Relaxed structures: R-3m PtCoO2(01-12) on P4/mmm TiAlN2(110) [rock salt (100)]

2 cells of PtCoO2(01-12) on 2 of TiAlN2(110), with [01-1-1] along [1-1-1]; the film is strained by +4.8% and −4.3% in the plane and +0.6% along its normal. The learned potential PET-MAD placed the film on the substrate, for up to three pairs of terminations. DFT then relaxed up to 6 Å on each side of the interface, with the rest of the substrate held and the rest of the film rigid, and the same atoms of each slab alone.

The strained slab of R-3m PtCoO2(01-12) alone (10 Co, 20 O and 10 Pt atoms), relaxed in r2SCAN+rVV10:
40
Lattice="4.1343 4.2066 0 -4.1343 4.2066 0 0 0 24" pbc="T T F"
O -1.849 2.319 6.745
O -3.916 4.422 6.745
Co 2.607 4.77 7.299
Co 0.539 6.874 7.299
Pt 1.502 1.535 7.365
Pt -0.565 3.638 7.365
O 2.838 2.922 7.824
O 0.771 5.025 7.824
O 2.925 5.081 9.105
O 0.857 7.184 9.105
Co 3.2 3.278 9.632
Co 1.133 5.381 9.632
Pt 0.096 2.222 9.675
Pt -1.971 4.326 9.675
O 1.409 3.579 10.199
O -0.658 5.683 10.199
O 3.58 3.652 11.453
O 1.513 5.755 11.453
Pt 0.757 0.799 12.001
Pt -1.31 2.902 12.001
Co 1.79 3.956 12.001
Co -0.277 6.059 12.001
O 2.069 2.157 12.541
O 0.002 4.26 12.541
O 2.178 4.338 13.794
O 0.111 6.441 13.794
Pt -0.641 1.49 14.311
Pt -2.708 3.594 14.311
Co 2.46 2.544 14.353
Co 0.393 4.648 14.353
O 0.67 2.847 14.88
O -1.398 4.951 14.88
O 2.837 2.917 16.165
O 0.77 5.021 16.165
Pt 0.039 0.097 16.608
Pt -2.028 2.2 16.608
Co 1.001 3.172 16.673
Co -1.066 5.276 16.673
O 1.32 1.415 17.221
O -0.748 3.518 17.221
